Relaxed surfaces of SrMg2Ga2N4 (C2/m)

Miller indices refer to the conventional cell with roughly a = 11.7 Å, b = 3.3 Å, c = 8.3 Å, beta = 134.9°. A slab's termination, or an adsorbate's site, needn't be the most stable one. Unless it was free, the lattice is the bulk crystal's, which may come from another functional.

A (001) slab (12 Ga, 12 Mg, 24 N and 6 Sr atoms), relaxed in r2SCAN:
54
Lattice="6.1106 0 0 1.8316 6.4353 0 0 0 33.1327" pbc="T T F"
Sr 5.854 0.082 8.046
N 5.309 5.511 8.714
N 4.344 2.188 8.793
Ga 3.992 4.085 8.92
Ga 2.951 0.905 8.988
N 1.306 1.304 9.704
N 2.344 4.62 9.653
Mg 6.464 5.061 10.408
Mg 5.558 1.945 10.453
Mg 1.994 2.924 10.797
Mg 2.897 6.12 10.935
N 5.241 0.231 11.61
N 6.185 3.47 11.658
Ga 3.674 0.693 12.543
N 3.088 2.6 12.596
Ga 4.587 3.912 12.558
N 4.004 5.816 12.646
Sr 0.529 1.595 13.609
Sr 1.43 4.805 13.609
N 4.052 0.589 14.592
N 4.962 3.802 14.601
Ga 3.467 2.49 14.669
Ga 4.384 5.711 14.679
N 1.89 2.939 15.59
N 2.807 6.159 15.597
Mg 5.155 0.273 16.33
Mg 6.067 3.49 16.334
Mg 1.583 1.288 16.803
Mg 2.503 4.506 16.798
N 5.763 1.837 17.536
N 6.68 5.057 17.543
N 2.686 0.972 18.54
Ga 4.186 2.285 18.454
N 3.608 4.194 18.532
Ga 5.102 5.506 18.464
Sr 1.029 3.191 19.524
Sr 1.93 6.401 19.523
N 4.565 2.179 20.487
N 5.481 5.396 20.536
Ga 3.064 0.868 20.59
Ga 3.983 4.084 20.575
N 1.497 1.33 21.523
N 2.385 4.526 21.474
Mg 5.672 1.876 22.198
Mg 6.576 5.072 22.336
Mg 2.105 2.935 22.725
Mg 3.012 6.051 22.68
N 5.432 0.257 23.429
N 6.225 3.376 23.48
Ga 3.787 0.656 24.145
Ga 4.577 3.911 24.213
N 4.226 5.807 24.34
N 3.26 2.485 24.419
Sr 0.884 1.478 25.087

A (001) slab (6 Ga, 6 Mg, 12 N and 3 Sr atoms), relaxed in r2SCAN with the first 12 atoms held:
27
Lattice="3.3454 0 0 -1.6727 5.8772 0 0 0 32.145" pbc="T T F"
Sr 1.673 0.059 12.623
N 1.673 3.733 13.611
Ga 0 2.652 13.686
N 0 1.011 14.604
Mg 1.673 4.881 15.347
Mg 1.673 1.173 15.811
N 0 5.042 16.553
N 1.673 2.32 17.546
Ga 0 3.401 17.471
Sr 0 0.117 18.534
N 0 3.792 19.522
Ga 1.673 2.711 19.597
Ga 1.673 2.537 7.891
N 0 3.361 7.885
N 1.673 0.978 8.86
Mg 0 4.851 9.277
Mg 0 1.117 9.951
N 1.673 4.963 10.63
Ga 1.673 3.324 11.527
N 0 2.242 11.698
N 1.673 1.061 20.534
Mg 0 4.942 21.285
Mg 0 1.324 21.661
N 1.673 5.161 22.576
N 0 2.41 23.456
Ga 1.673 3.478 23.464
Sr 1.673 0.454 24.239

A (20-3) slab (8 Ga, 8 Mg, 16 N and 4 Sr atoms), relaxed in r2SCAN:
36
Lattice="3.3454 0 0 -1.6727 13.1045 0 0 0 24.7455" pbc="T T F"
Mg 1.673 5.97 7.74
Ga 1.673 9.821 8.01
N 1.673 7.98 8.122
N 0 10.848 8.247
Sr 0 0.051 8.503
N 1.673 2.303 8.481
N 0 5.275 8.631
Ga 0 3.357 8.703
Mg 0 7.574 9.134
Mg 0 10.97 10.369
Ga 1.673 1.908 10.476
N 1.673 0 10.61
N 0 2.913 10.899
Sr 1.673 5.186 10.997
N 0 7.636 11.18
N 1.673 10.546 11.503
Ga 1.673 8.659 11.592
Mg 1.673 12.689 11.775
Mg 0 3.047 12.971
N 0 5.19 13.243
Ga 0 7.077 13.154
N 1.673 8.1 13.565
Sr 0 10.55 13.749
N 1.673 12.824 13.846
N 1.673 2.631 14.135
Ga 1.673 0.723 14.27
Mg 1.673 4.766 14.377
Mg 1.673 8.162 15.612
Ga 1.673 12.379 16.043
N 1.673 10.461 16.114
Sr 0 2.58 16.243
N 1.673 0.329 16.265
N 1.673 4.888 16.499
N 0 7.756 16.624
Ga 0 5.915 16.736
Mg 0 9.766 17.006

A (100) slab (6 Ga, 6 Mg, 12 N and 3 Sr atoms), relaxed in r2SCAN:
27
Lattice="3.3454 0 0 0 8.377 0 0 0 27.4801" pbc="T T F"
N 0 3.538 8.072
Mg 0 5.533 8.218
Ga 1.673 2.953 8.639
N 1.673 6.501 8.884
Sr 0 0.019 9.693
N 1.673 1.986 10.285
Ga 1.673 5.838 10.669
Mg 0 3.044 10.997
N 0 5.098 11.473
N 1.673 7.523 11.913
Mg 1.673 1.192 12.279
Ga 0 6.786 12.697
N 0 2.178 12.98
Sr 1.673 4.212 13.74
N 0 6.247 14.501
Ga 0 1.639 14.783
Mg 1.673 7.232 15.201
N 1.673 0.902 15.567
N 0 3.327 16.007
Mg 0 5.381 16.483
Ga 1.673 2.587 16.811
N 1.673 6.438 17.195
Sr 0 0.029 17.788
N 1.673 1.924 18.596
Ga 1.673 5.472 18.841
Mg 0 2.892 19.262
N 0 4.887 19.408

A (10-2) slab (24 Ga, 24 Mg, 48 N and 12 Sr atoms), relaxed in r2SCAN:
108
Lattice="6.6909 0 0 0 18.5403 0 0 0 26.7214" pbc="T T F"
Ga 3.345 15.014 7.858
Ga 0 15.171 7.857
Sr 3.345 18.152 7.931
N 1.735 16.064 8.008
N 4.956 16.064 8.008
Mg 3.345 11.234 8.144
Mg 0 11.308 8.114
N 3.345 13.218 8.181
N 0 13.333 8.176
N 1.657 10.73 9.125
N 5.034 10.73 9.125
Mg 1.667 13.118 9.234
Mg 5.024 13.118 9.234
N 0 7.767 9.383
N 3.345 7.784 9.376
Ga 1.665 8.858 9.453
Ga 5.026 8.858 9.453
Sr 1.673 5.608 9.741
Sr 5.018 5.608 9.741
Ga 1.671 2.223 9.758
Ga 5.02 2.223 9.758
N 3.345 3.273 9.802
N 1.732 0.375 9.936
N 4.959 0.375 9.936
N 0 3.246 9.854
Mg 1.622 16.7 9.975
Mg 5.069 16.7 9.975
Mg 0 0.1 11.053
N 3.345 16.467 11.148
Mg 3.345 0.057 11.167
N 0 16.463 11.206
N 1.67 13.535 11.256
N 5.02 13.535 11.256
Ga 0 7.712 11.422
Ga 3.345 7.719 11.413
Sr 0 11.035 11.407
Sr 3.345 11.057 11.423
Ga 0 14.589 11.522
Ga 3.345 14.604 11.503
N 1.672 8.76 11.684
N 5.019 8.76 11.684
N 0 5.849 11.824
N 3.345 5.852 11.813
Mg 0 3.716 11.922
Mg 3.345 3.721 11.904
Mg 1.675 5.636 13.028
Mg 5.016 5.636 13.028
N 0 0.59 13.112
N 1.679 3.489 13.089
N 5.012 3.489 13.089
N 3.345 0.573 13.162
Ga 1.671 13.249 13.286
Ga 5.019 13.249 13.286
Ga 1.671 1.634 13.435
Ga 5.019 1.634 13.435
Sr 1.663 16.712 13.361
Sr 5.028 16.712 13.361
N 1.679 11.393 13.632
N 5.012 11.393 13.632
N 0 14.293 13.609
N 3.345 14.31 13.559
Mg 1.675 9.247 13.694
Mg 5.016 9.247 13.694
Mg 0 11.166 14.799
Mg 3.345 11.162 14.818
N 0 9.034 14.898
N 3.345 9.03 14.908
N 1.672 6.123 15.037
N 5.019 6.123 15.037
Ga 0 0.294 15.2
Ga 3.345 0.279 15.219
Sr 0 3.848 15.314
Sr 3.345 3.826 15.298
Ga 0 7.171 15.299
Ga 3.345 7.164 15.308
N 1.67 1.348 15.466
N 5.02 1.348 15.466
N 0 16.96 15.516
Mg 3.345 14.825 15.554
N 3.345 16.956 15.574
Mg 0 14.782 15.669
Mg 1.622 16.723 16.746
Mg 5.069 16.723 16.746
N 1.732 14.507 16.785
N 4.959 14.507 16.785
N 0 11.637 16.868
N 3.345 11.609 16.919
Sr 1.673 9.275 16.981
Sr 5.018 9.275 16.981
Ga 1.671 12.66 16.964
Ga 5.02 12.66 16.964
Ga 1.665 6.025 17.268
Ga 5.026 6.025 17.268
N 0 7.116 17.339
N 3.345 7.099 17.345
Mg 1.667 1.764 17.487
Mg 5.024 1.764 17.487
N 1.657 4.152 17.596
N 5.034 4.152 17.596
N 0 1.55 18.545
N 3.345 1.665 18.541
Mg 0 3.575 18.608
Mg 3.345 3.649 18.578
N 1.735 17.359 18.714
N 4.956 17.359 18.714
Sr 3.345 15.271 18.791
Ga 0 18.252 18.864
Ga 3.345 18.409 18.864
